Relaxed structures from a DFT study of MoCl5 adsorbed on Mo(110) precovered with 5.3 NH per nm²

They can include metastable forms and reference structures, such as a clean host or a free molecule. Learned potentials proposed many of the starting structures, and made any amorphous part.

A slab (H6Mo64N6), relaxed in rev-vdW-DF2 with the first 32 atoms held:
76
Lattice="10.9074 0 0 -3.6358 10.2836 0 0 0 22.5" pbc="T T F"
Mo 0 0 6
Mo 2.727 0 6
Mo 5.454 0 6
Mo 8.181 0 6
Mo -0.909 2.571 6
Mo 1.818 2.571 6
Mo 4.545 2.571 6
Mo 7.272 2.571 6
Mo -1.818 5.142 6
Mo 0.909 5.142 6
Mo 3.636 5.142 6
Mo 6.363 5.142 6
Mo -2.727 7.713 6
Mo 0 7.713 6
Mo 2.727 7.713 6
Mo 5.454 7.713 6
Mo 0.909 1.285 8.226
Mo 3.636 1.285 8.226
Mo 6.363 1.285 8.226
Mo 9.089 1.285 8.226
Mo 0 3.856 8.226
Mo 2.727 3.856 8.226
Mo 5.454 3.856 8.226
Mo 8.181 3.856 8.226
Mo -0.909 6.427 8.226
Mo 1.818 6.427 8.226
Mo 4.545 6.427 8.226
Mo 7.272 6.427 8.226
Mo -1.818 8.998 8.226
Mo 0.909 8.998 8.226
Mo 3.636 8.998 8.226
Mo 6.363 8.998 8.226
Mo 5.454 0 10.403
Mo 4.571 2.553 10.418
Mo 9.973 2.589 10.418
Mo -1.818 5.142 10.404
Mo -2.701 7.695 10.418
Mo 2.701 7.731 10.418
Mo 0 0 10.504
Mo 8.177 0.007 10.493
Mo 1.818 2.571 10.489
Mo 7.272 2.571 10.467
Mo 0.906 5.149 10.493
Mo 3.636 5.142 10.503
Mo 6.366 5.135 10.493
Mo 0 7.713 10.467
Mo 5.453 7.713 10.489
Mo -0.906 10.277 10.493
Mo 0.809 1.328 12.612
Mo 6.211 1.254 12.635
Mo 2.826 3.814 12.612
Mo 8.332 3.888 12.634
Mo -1.061 6.396 12.634
Mo 4.445 6.469 12.611
Mo 1.06 9.029 12.635
Mo 6.462 8.956 12.612
Mo 3.631 1.29 12.678
Mo 9.061 1.32 12.73
Mo 5.484 3.823 12.73
Mo 0.005 3.852 12.678
Mo 7.266 6.432 12.679
Mo 1.787 6.46 12.73
Mo -1.79 8.964 12.73
Mo 3.64 8.993 12.678
N 7.264 2.576 13.839
N 0.01 7.705 13.839
N 2.183 0.399 13.893
N 1.453 4.742 13.894
N 5.818 5.541 13.893
N 5.087 9.885 13.893
H 2.263 0.37 14.916
H 7.266 2.574 14.866
H 1.373 4.771 14.916
H 5.896 5.512 14.916
H 0.009 7.707 14.867
H 5.006 9.914 14.916

A slab (H6Mo64N6), relaxed in rev-vdW-DF2 with the first 32 atoms held:
76
Lattice="10.9074 0 0 -3.6358 10.2836 0 0 0 22.5" pbc="T T F"
Mo 0 0 6
Mo 2.727 0 6
Mo 5.454 0 6
Mo 8.181 0 6
Mo -0.909 2.571 6
Mo 1.818 2.571 6
Mo 4.545 2.571 6
Mo 7.272 2.571 6
Mo -1.818 5.142 6
Mo 0.909 5.142 6
Mo 3.636 5.142 6
Mo 6.363 5.142 6
Mo -2.727 7.713 6
Mo 0 7.713 6
Mo 2.727 7.713 6
Mo 5.454 7.713 6
Mo 0.909 1.285 8.226
Mo 3.636 1.285 8.226
Mo 6.363 1.285 8.226
Mo 9.089 1.285 8.226
Mo 0 3.856 8.226
Mo 2.727 3.856 8.226
Mo 5.454 3.856 8.226
Mo 8.181 3.856 8.226
Mo -0.909 6.427 8.226
Mo 1.818 6.427 8.226
Mo 4.545 6.427 8.226
Mo 7.272 6.427 8.226
Mo -1.818 8.998 8.226
Mo 0.909 8.998 8.226
Mo 3.636 8.998 8.226
Mo 6.363 8.998 8.226
Mo 8.179 0.009 10.433
Mo 7.256 2.55 10.427
Mo 6.391 5.134 10.449
Mo 0.88 5.168 10.402
Mo 0.023 7.704 10.39
Mo -0.003 0.009 10.497
Mo -0.904 2.582 10.505
Mo 1.798 2.598 10.471
Mo 4.537 2.566 10.496
Mo -1.809 5.134 10.451
Mo 3.637 5.149 10.482
Mo -2.726 7.708 10.481
Mo 2.723 7.718 10.476
Mo 5.442 7.708 10.458
Mo -0.902 10.271 10.46
Mo 1.805 10.278 10.5
Mo 7.995 3.762 12.649
Mo 2.573 3.922 12.598
Mo 4.634 6.415 12.615
Mo 7.287 6.385 12.611
Mo -0.813 6.506 12.64
Mo -1.703 8.965 12.597
Mo 0.917 1.248 12.723
Mo 6.441 1.211 12.689
Mo 8.992 1.324 12.685
Mo 3.598 1.357 12.725
Mo 5.396 3.845 12.673
Mo -0.058 3.882 12.72
Mo 1.796 6.439 12.652
Mo 0.862 9.047 12.701
Mo 3.777 9.02 12.681
Mo 6.389 9.011 12.66
N 8.995 5.177 13.788
N 4.996 0.342 13.943
N -0.481 2.242 13.929
N 3.936 3.054 13.908
N 3.18 7.412 13.869
N -3.07 9.828 13.9
H 8.963 5.191 14.816
H -0.597 2.278 14.948
H 4.004 3.007 14.93
H 3.163 7.454 14.894
H -3.153 9.868 14.921
H 5.07 0.3 14.966

A slab (H6Mo64N6), relaxed in rev-vdW-DF2 with the first 32 atoms held:
76
Lattice="10.9074 0 0 -3.6358 10.2836 0 0 0 22.5" pbc="T T F"
Mo 0 0 6
Mo 2.727 0 6
Mo 5.454 0 6
Mo 8.181 0 6
Mo -0.909 2.571 6
Mo 1.818 2.571 6
Mo 4.545 2.571 6
Mo 7.272 2.571 6
Mo -1.818 5.142 6
Mo 0.909 5.142 6
Mo 3.636 5.142 6
Mo 6.363 5.142 6
Mo -2.727 7.713 6
Mo 0 7.713 6
Mo 2.727 7.713 6
Mo 5.454 7.713 6
Mo 0.909 1.285 8.226
Mo 3.636 1.285 8.226
Mo 6.363 1.285 8.226
Mo 9.089 1.285 8.226
Mo 0 3.856 8.226
Mo 2.727 3.856 8.226
Mo 5.454 3.856 8.226
Mo 8.181 3.856 8.226
Mo -0.909 6.427 8.226
Mo 1.818 6.427 8.226
Mo 4.545 6.427 8.226
Mo 7.272 6.427 8.226
Mo -1.818 8.998 8.226
Mo 0.909 8.998 8.226
Mo 3.636 8.998 8.226
Mo 6.363 8.998 8.226
Mo 4.556 2.563 10.409
Mo 9.967 2.591 10.426
Mo -1.813 5.158 10.448
Mo -2.7 7.693 10.386
Mo -0.014 7.703 10.448
Mo 2.697 7.736 10.426
Mo 8.16 0.015 10.517
Mo 1.811 2.571 10.48
Mo 7.271 2.59 10.492
Mo 0.907 5.143 10.461
Mo 3.634 5.149 10.48
Mo 6.375 5.145 10.477
Mo 5.456 7.711 10.475
Mo -3.633 10.282 10.475
Mo -0.908 10.271 10.477
Mo 1.799 10.278 10.492
Mo 0.835 1.326 12.608
Mo 2.761 3.833 12.605
Mo -1.003 6.494 12.608
Mo 4.481 6.484 12.608
Mo 6.483 8.913 12.589
Mo 9.11 1.222 12.731
Mo 3.587 1.392 12.684
Mo 6.219 1.387 12.716
Mo -0.056 3.824 12.66
Mo 8.236 3.789 12.707
Mo 5.337 3.867 12.685
Mo 7.306 6.416 12.671
Mo 1.83 6.491 12.66
Mo -1.796 8.969 12.671
Mo 0.991 8.97 12.707
Mo 3.703 9 12.731
N 1.31 4.858 13.841
N 2.276 0.311 13.887
N 5.918 5.465 13.887
N 5.208 9.815 13.923
N 7.747 2.223 13.962
N 2.305 9.951 13.962
H 2.307 0.297 14.912
H 1.245 4.904 14.864
H 5.942 5.44 14.912
H 5.144 9.86 14.945
H 7.727 2.228 14.988
H 2.293 9.97 14.988

A slab (H6Mo64N6), relaxed in rev-vdW-DF2 with the first 32 atoms held:
76
Lattice="10.9074 0 0 -3.6358 10.2836 0 0 0 22.5" pbc="T T F"
Mo 0 0 6
Mo 2.727 0 6
Mo 5.454 0 6
Mo 8.181 0 6
Mo -0.909 2.571 6
Mo 1.818 2.571 6
Mo 4.545 2.571 6
Mo 7.272 2.571 6
Mo -1.818 5.142 6
Mo 0.909 5.142 6
Mo 3.636 5.142 6
Mo 6.363 5.142 6
Mo -2.727 7.713 6
Mo 0 7.713 6
Mo 2.727 7.713 6
Mo 5.454 7.713 6
Mo 0.909 1.285 8.226
Mo 3.636 1.285 8.226
Mo 6.363 1.285 8.226
Mo 9.089 1.285 8.226
Mo 0 3.856 8.226
Mo 2.727 3.856 8.226
Mo 5.454 3.856 8.226
Mo 8.181 3.856 8.226
Mo -0.909 6.427 8.226
Mo 1.818 6.427 8.226
Mo 4.545 6.427 8.226
Mo 7.272 6.427 8.226
Mo -1.818 8.998 8.226
Mo 0.909 8.998 8.226
Mo 3.636 8.998 8.226
Mo 6.363 8.998 8.226
Mo 2.729 0.001 10.44
Mo -0.86 2.568 10.411
Mo 4.591 2.561 10.435
Mo 2.711 7.694 10.415
Mo 8.167 7.71 10.389
Mo 1.849 2.558 10.472
Mo 7.293 2.556 10.506
Mo -1.804 5.142 10.461
Mo 0.921 5.136 10.499
Mo 3.637 5.149 10.502
Mo 6.368 5.148 10.504
Mo -0.025 7.716 10.481
Mo 5.458 7.721 10.454
Mo -3.624 10.281 10.486
Mo 1.817 10.253 10.459
Mo 4.536 10.274 10.459
Mo 0.998 1.316 12.644
Mo 8.339 3.721 12.641
Mo -1.047 6.459 12.624
Mo -1.901 8.915 12.641
Mo 3.546 8.917 12.641
Mo 0.916 9.018 12.617
Mo 6.335 8.961 12.607
Mo 6.469 1.245 12.727
Mo 9.319 1.329 12.661
Mo 3.776 1.374 12.651
Mo 2.872 3.813 12.656
Mo 5.535 3.824 12.736
Mo 0.041 3.852 12.704
Mo 4.462 6.415 12.712
Mo 7.229 6.425 12.674
Mo 1.708 6.472 12.731
N 2.646 0.072 13.797
N 4.632 10.243 13.8
N 6.918 2.872 13.943
N 0.269 5.51 13.917
N 3.059 5.472 13.921
N 5.883 5.506 13.934
H 2.673 0.063 14.824
H 4.659 10.216 14.827
H 3.139 5.379 14.94
H 5.987 5.409 14.95
H 0.347 5.454 14.939
H 7.013 2.866 14.965

A slab (Cl5H6Mo65N6), relaxed in rev-vdW-DF2 with the first 32 atoms held:
82
Lattice="10.9074 0 0 -3.6358 10.2836 0 0 0 25" pbc="T T F"
Mo 0 0 6
Mo 2.727 0 6
Mo 5.454 0 6
Mo 8.181 0 6
Mo -0.909 2.571 6
Mo 1.818 2.571 6
Mo 4.545 2.571 6
Mo 7.272 2.571 6
Mo -1.818 5.142 6
Mo 0.909 5.142 6
Mo 3.636 5.142 6
Mo 6.363 5.142 6
Mo -2.727 7.713 6
Mo 0 7.713 6
Mo 2.727 7.713 6
Mo 5.454 7.713 6
Mo 0.909 1.285 8.226
Mo 3.636 1.285 8.226
Mo 6.363 1.285 8.226
Mo 9.089 1.285 8.226
Mo 0 3.856 8.226
Mo 2.727 3.856 8.226
Mo 5.454 3.856 8.226
Mo 8.181 3.856 8.226
Mo -0.909 6.427 8.226
Mo 1.818 6.427 8.226
Mo 4.545 6.427 8.226
Mo 7.272 6.427 8.226
Mo -1.818 8.998 8.226
Mo 0.909 8.998 8.226
Mo 3.636 8.998 8.226
Mo 6.363 8.998 8.226
Mo 2.738 0.001 10.406
Mo 7.303 2.595 10.411
Mo 6.366 5.13 10.406
Mo -1.795 5.176 10.418
Mo 0.892 5.154 10.447
Mo -0.024 7.679 10.418
Mo 8.163 7.725 10.434
Mo 1.805 10.246 10.41
Mo 8.16 0.015 10.467
Mo 10.876 0.033 10.523
Mo 1.819 2.569 10.522
Mo 4.558 2.561 10.524
Mo 9.995 2.573 10.462
Mo 3.638 5.142 10.522
Mo 2.724 7.716 10.462
Mo 5.413 7.731 10.522
Mo 6.4 1.262 12.578
Mo 8.161 3.913 12.554
Mo 7.262 6.363 12.598
Mo -1.76 9.028 12.598
Mo 0.849 9.002 12.553
Mo 0.938 1.262 12.671
Mo 3.703 1.286 12.732
Mo 5.479 3.794 12.734
Mo -0.05 3.904 12.722
Mo 2.713 3.868 12.655
Mo 4.577 6.409 12.671
Mo -1.005 6.497 12.743
Mo 1.757 6.459 12.723
Mo 6.393 8.981 12.656
Mo 9.014 1.337 12.83
Mo 3.564 9.054 12.826
N -0.36 2.241 13.946
N 7.286 2.612 13.895
N 3.223 7.309 13.945
N 1.804 10.246 13.893
N 4 2.957 13.967
N 1.397 4.797 13.962
Mo 7.797 7.975 14.703
Cl 5.167 9.844 14.668
Cl 6.118 6.061 14.828
Cl -1.863 10.192 14.83
H 7.255 2.616 14.924
H 1.787 10.271 14.921
H -0.324 2.23 14.974
H 4.042 2.928 14.993
H 1.376 4.81 14.989
H 3.244 7.284 14.972
Cl -1.136 6.588 15.224
Cl 7.214 8.38 16.967

A slab (Cl5H6Mo65N6), relaxed in rev-vdW-DF2 with the first 32 atoms held:
82
Lattice="10.9074 0 0 -3.6358 10.2836 0 0 0 25" pbc="T T F"
Mo 0 0 6
Mo 2.727 0 6
Mo 5.454 0 6
Mo 8.181 0 6
Mo -0.909 2.571 6
Mo 1.818 2.571 6
Mo 4.545 2.571 6
Mo 7.272 2.571 6
Mo -1.818 5.142 6
Mo 0.909 5.142 6
Mo 3.636 5.142 6
Mo 6.363 5.142 6
Mo -2.727 7.713 6
Mo 0 7.713 6
Mo 2.727 7.713 6
Mo 5.454 7.713 6
Mo 0.909 1.285 8.226
Mo 3.636 1.285 8.226
Mo 6.363 1.285 8.226
Mo 9.089 1.285 8.226
Mo 0 3.856 8.226
Mo 2.727 3.856 8.226
Mo 5.454 3.856 8.226
Mo 8.181 3.856 8.226
Mo -0.909 6.427 8.226
Mo 1.818 6.427 8.226
Mo 4.545 6.427 8.226
Mo 7.272 6.427 8.226
Mo -1.818 8.998 8.226
Mo 0.909 8.998 8.226
Mo 3.636 8.998 8.226
Mo 6.363 8.998 8.226
Mo 0.001 0.001 10.444
Mo 3.64 5.142 10.438
Mo 6.381 5.154 10.38
Mo 8.168 7.733 10.418
Mo -0.921 10.266 10.392
Mo 8.176 0.001 10.475
Mo 7.306 2.55 10.508
Mo -0.89 2.553 10.494
Mo 1.82 2.584 10.499
Mo 4.542 2.579 10.452
Mo -1.794 5.122 10.494
Mo 0.946 5.121 10.468
Mo 0.017 7.686 10.491
Mo 2.746 7.701 10.461
Mo 5.438 7.707 10.466
Mo 1.853 10.262 10.504
Mo 3.652 1.157 12.609
Mo 5.5 3.899 12.597
Mo 4.603 6.335 12.612
Mo -0.947 6.44 12.589
Mo 7.268 6.4 12.613
Mo 0.898 9.013 12.6
Mo 6.471 9.003 12.578
Mo 1.011 1.165 12.672
Mo 6.305 1.317 12.661
Mo 2.844 3.781 12.738
Mo 8.165 3.891 12.679
Mo 1.873 6.335 12.732
Mo -1.773 8.971 12.708
Mo 9.068 1.28 12.848
Mo 0.015 3.833 12.794
Mo 3.667 8.973 12.834
N 4.569 2.543 13.843
N 1.448 2.849 13.918
N 0.349 5.559 13.932
N 2.103 8.056 13.93
N 7.526 0.422 14.016
N 9.429 2.985 13.999
Cl 10.592 0.23 14.727
Cl 4.905 7.672 14.743
Mo 7.482 7.929 14.71
H 4.606 2.534 14.87
H 1.509 2.709 14.934
Cl 7.772 5.451 14.946
H 7.549 0.408 15.043
H 9.41 3.022 15.026
H 0.289 5.64 14.955
H 2.06 8.047 14.957
Cl -1.037 8.391 15.061
Cl 7.095 8.11 17.08

A slab (Cl5H6Mo65N6), relaxed in rev-vdW-DF2 with the first 32 atoms held:
82
Lattice="10.9074 0 0 -3.6358 10.2836 0 0 0 25" pbc="T T F"
Mo 0 0 6
Mo 2.727 0 6
Mo 5.454 0 6
Mo 8.181 0 6
Mo -0.909 2.571 6
Mo 1.818 2.571 6
Mo 4.545 2.571 6
Mo 7.272 2.571 6
Mo -1.818 5.142 6
Mo 0.909 5.142 6
Mo 3.636 5.142 6
Mo 6.363 5.142 6
Mo -2.727 7.713 6
Mo 0 7.713 6
Mo 2.727 7.713 6
Mo 5.454 7.713 6
Mo 0.909 1.285 8.226
Mo 3.636 1.285 8.226
Mo 6.363 1.285 8.226
Mo 9.089 1.285 8.226
Mo 0 3.856 8.226
Mo 2.727 3.856 8.226
Mo 5.454 3.856 8.226
Mo 8.181 3.856 8.226
Mo -0.909 6.427 8.226
Mo 1.818 6.427 8.226
Mo 4.545 6.427 8.226
Mo 7.272 6.427 8.226
Mo -1.818 8.998 8.226
Mo 0.909 8.998 8.226
Mo 3.636 8.998 8.226
Mo 6.363 8.998 8.226
Mo 2.743 0.01 10.437
Mo 9.981 2.568 10.436
Mo 6.396 5.104 10.43
Mo 0.899 5.163 10.415
Mo -2.706 7.705 10.417
Mo 2.72 7.723 10.443
Mo 4.549 10.26 10.408
Mo 0.006 0.014 10.477
Mo 1.792 2.593 10.486
Mo 4.561 2.56 10.533
Mo 7.307 2.56 10.494
Mo -1.793 5.146 10.47
Mo 3.628 5.152 10.472
Mo -0.001 7.705 10.468
Mo 5.452 7.684 10.457
Mo 1.822 10.263 10.489
Mo 0.844 1.362 12.642
Mo 7.287 6.336 12.627
Mo 4.605 6.373 12.599
Mo 6.433 8.888 12.571
Mo -1.772 9.066 12.626
Mo 9.038 1.029 12.677
Mo 6.472 1.155 12.706
Mo 3.615 1.387 12.723
Mo 8.255 3.699 12.699
Mo 5.425 3.806 12.721
Mo 2.705 3.93 12.651
Mo 0.054 4.045 12.673
Mo -1.023 6.54 12.749
Mo 1.8 6.454 12.703
Mo 3.712 8.933 12.713
Mo 0.964 9.068 12.713
N 10.003 2.532 13.759
N 6.806 2.869 13.939
N 4.933 0.402 13.958
N 3.953 3.022 13.973
N 1.427 4.857 14.02
N 2.335 7.999 13.963
Mo 7.78 8.01 14.736
Cl 5.393 9.592 14.723
Cl 1.634 0.012 14.805
H -0.879 2.489 14.789
Cl 6.082 6.112 14.821
H 5 0.395 14.983
H 6.804 2.791 14.964
H 4.028 2.963 14.995
H 1.448 4.85 15.046
H 2.402 8.009 14.988
Cl -1.123 6.66 15.225
Cl 7.44 8.251 17.085

A slab (Cl5H6Mo65N6), relaxed in rev-vdW-DF2 with the first 32 atoms held:
82
Lattice="10.9074 0 0 -3.6358 10.2836 0 0 0 25" pbc="T T F"
Mo 0 0 6
Mo 2.727 0 6
Mo 5.454 0 6
Mo 8.181 0 6
Mo -0.909 2.571 6
Mo 1.818 2.571 6
Mo 4.545 2.571 6
Mo 7.272 2.571 6
Mo -1.818 5.142 6
Mo 0.909 5.142 6
Mo 3.636 5.142 6
Mo 6.363 5.142 6
Mo -2.727 7.713 6
Mo 0 7.713 6
Mo 2.727 7.713 6
Mo 5.454 7.713 6
Mo 0.909 1.285 8.226
Mo 3.636 1.285 8.226
Mo 6.363 1.285 8.226
Mo 9.089 1.285 8.226
Mo 0 3.856 8.226
Mo 2.727 3.856 8.226
Mo 5.454 3.856 8.226
Mo 8.181 3.856 8.226
Mo -0.909 6.427 8.226
Mo 1.818 6.427 8.226
Mo 4.545 6.427 8.226
Mo 7.272 6.427 8.226
Mo -1.818 8.998 8.226
Mo 0.909 8.998 8.226
Mo 3.636 8.998 8.226
Mo 6.363 8.998 8.226
Mo 9.98 2.546 10.444
Mo 6.378 5.133 10.421
Mo -1.802 5.165 10.44
Mo 0.868 5.17 10.401
Mo 2.742 7.734 10.434
Mo -0.888 10.272 10.436
Mo 1.804 10.268 10.446
Mo 0.004 0.012 10.492
Mo 8.17 0.015 10.453
Mo 1.787 2.589 10.501
Mo 4.537 2.584 10.528
Mo 7.282 2.568 10.45
Mo 3.619 5.153 10.501
Mo -2.708 7.704 10.46
Mo -0.003 7.684 10.456
Mo 5.45 7.709 10.483
Mo 8.063 3.826 12.585
Mo 2.545 3.985 12.634
Mo 7.311 6.345 12.626
Mo -1.747 8.976 12.646
Mo 6.434 8.963 12.615
Mo 0.916 9.127 12.629
Mo 0.936 1.205 12.679
Mo 6.366 1.188 12.7
Mo 3.607 1.401 12.706
Mo -0.17 3.718 12.666
Mo 5.361 3.848 12.682
Mo 4.631 6.41 12.664
Mo 1.892 6.631 12.653
Mo 3.733 9.054 12.74
Mo 9.038 1.283 12.846
Mo -0.75 6.312 12.758
N 0.955 5.114 13.778
N 3.863 3.098 13.93
N 3.29 7.382 13.942
N 4.909 0.381 13.982
N -0.341 2.175 13.993
N 7.498 2.401 13.967
Cl 5.262 9.756 14.699
H 0.946 5.122 14.808
Cl 6.085 6.095 14.841
Mo 7.572 8.106 14.76
Cl -1.943 10.162 14.875
H 4.905 0.339 15.009
H -0.304 2.153 15.02
H 7.463 2.46 14.993
H 3.958 3.05 14.952
H 3.344 7.416 14.968
Cl -1.349 6.758 15.184
Cl 7.145 8.379 17.102

A slab (Cl5H6Mo65N6), relaxed in rev-vdW-DF2 with the first 32 atoms held:
82
Lattice="10.9074 0 0 -3.6358 10.2836 0 0 0 25" pbc="T T F"
Mo 0 0 6
Mo 2.727 0 6
Mo 5.454 0 6
Mo 8.181 0 6
Mo -0.909 2.571 6
Mo 1.818 2.571 6
Mo 4.545 2.571 6
Mo 7.272 2.571 6
Mo -1.818 5.142 6
Mo 0.909 5.142 6
Mo 3.636 5.142 6
Mo 6.363 5.142 6
Mo -2.727 7.713 6
Mo 0 7.713 6
Mo 2.727 7.713 6
Mo 5.454 7.713 6
Mo 0.909 1.285 8.226
Mo 3.636 1.285 8.226
Mo 6.363 1.285 8.226
Mo 9.089 1.285 8.226
Mo 0 3.856 8.226
Mo 2.727 3.856 8.226
Mo 5.454 3.856 8.226
Mo 8.181 3.856 8.226
Mo -0.909 6.427 8.226
Mo 1.818 6.427 8.226
Mo 4.545 6.427 8.226
Mo 7.272 6.427 8.226
Mo -1.818 8.998 8.226
Mo 0.909 8.998 8.226
Mo 3.636 8.998 8.226
Mo 6.363 8.998 8.226
Mo 6.374 5.17 10.407
Mo 9.075 5.157 10.423
Mo -2.695 7.69 10.404
Mo -0.019 7.721 10.423
Mo -0.931 10.264 10.407
Mo 8.158 0.016 10.516
Mo -0.905 2.583 10.502
Mo 1.796 2.567 10.477
Mo 4.53 2.581 10.475
Mo 7.273 2.574 10.452
Mo 0.953 5.111 10.523
Mo 3.632 5.163 10.477
Mo 2.717 7.705 10.502
Mo 5.469 7.716 10.451
Mo 1.816 10.281 10.452
Mo 7.274 10.268 10.452
Mo 3.585 1.253 12.543
Mo 5.467 3.915 12.543
Mo -0.934 6.445 12.562
Mo 7.245 6.387 12.636
Mo 6.468 8.924 12.554
Mo -1.789 9.036 12.637
Mo 9.087 1.187 12.697
Mo 8.109 3.79 12.718
Mo -0.049 3.872 12.658
Mo 1.787 6.468 12.658
Mo 3.727 9.034 12.696
Mo 0.947 9.088 12.718
Mo 0.919 1.325 12.769
Mo 6.247 1.368 12.804
Mo 2.757 3.835 12.83
Mo 4.511 6.405 12.769
N 4.511 2.595 13.846
N 5.23 9.799 13.918
N 7.793 2.167 13.976
N 1.231 2.963 14.005
N 3.07 5.565 14.005
N 2.373 9.926 13.976
Mo -2.217 7.352 14.65
Cl -1.521 4.822 14.714
Cl 0.401 7.54 14.715
H 4.522 2.587 14.875
Cl 6.19 6.709 14.939
H 5.255 9.781 14.945
Cl -2.445 9.925 14.939
H 7.814 2.212 15.003
H 1.182 2.953 15.031
H 3.063 5.614 15.031
H 2.337 9.892 15.003
Cl -1.978 7.184 17.035

A slab (H6Mo64N6), relaxed in rev-vdW-DF2 with the first 32 atoms held:
76
Lattice="10.9074 0 0 -3.6358 10.2836 0 0 0 25" pbc="T T F"
Mo 0 0 6
Mo 2.727 0 6
Mo 5.454 0 6
Mo 8.181 0 6
Mo -0.909 2.571 6
Mo 1.818 2.571 6
Mo 4.545 2.571 6
Mo 7.272 2.571 6
Mo -1.818 5.142 6
Mo 0.909 5.142 6
Mo 3.636 5.142 6
Mo 6.363 5.142 6
Mo -2.727 7.713 6
Mo 0 7.713 6
Mo 2.727 7.713 6
Mo 5.454 7.713 6
Mo 0.909 1.285 8.226
Mo 3.636 1.285 8.226
Mo 6.363 1.285 8.226
Mo 9.089 1.285 8.226
Mo 0 3.856 8.226
Mo 2.727 3.856 8.226
Mo 5.454 3.856 8.226
Mo 8.181 3.856 8.226
Mo -0.909 6.427 8.226
Mo 1.818 6.427 8.226
Mo 4.545 6.427 8.226
Mo 7.272 6.427 8.226
Mo -1.818 8.998 8.226
Mo 0.909 8.998 8.226
Mo 3.636 8.998 8.226
Mo 6.363 8.998 8.226
Mo 8.207 0 10.406
Mo 9.976 2.574 10.445
Mo -1.8 5.137 10.445
Mo 0.905 5.131 10.39
Mo 0.012 7.687 10.446
Mo 2.72 7.733 10.433
Mo 1.801 2.57 10.478
Mo 4.559 2.563 10.522
Mo 7.28 2.586 10.501
Mo 6.375 5.146 10.458
Mo 3.62 5.158 10.486
Mo -2.72 7.705 10.46
Mo 5.45 7.715 10.469
Mo -3.626 10.281 10.466
Mo -0.885 10.251 10.452
Mo 1.82 10.264 10.502
Mo 1.019 1.217 12.593
Mo -0.959 6.446 12.563
Mo 4.544 6.41 12.63
Mo 7.209 6.401 12.578
Mo -1.777 9.026 12.586
Mo 3.828 9.036 12.641
Mo 6.413 8.998 12.646
Mo 6.528 1.19 12.708
Mo 9.178 1.202 12.659
Mo 8.138 3.822 12.734
Mo -0.038 3.902 12.699
Mo 2.647 3.868 12.66
Mo 1.699 6.364 12.667
Mo 1.009 8.996 12.72
Mo 3.628 1.338 12.752
Mo 5.348 3.874 12.757
N 2.687 7.787 13.829
N 4.994 0.35 13.947
N 9.629 2.776 13.927
N 6.728 2.915 13.95
N 3.923 2.987 13.992
N 1.347 4.785 14.019
H 2.743 7.773 14.855
H 5.091 0.365 14.969
H 9.655 2.702 14.951
H 6.763 2.815 14.971
H 3.998 2.935 15.014
H 1.388 4.767 15.044
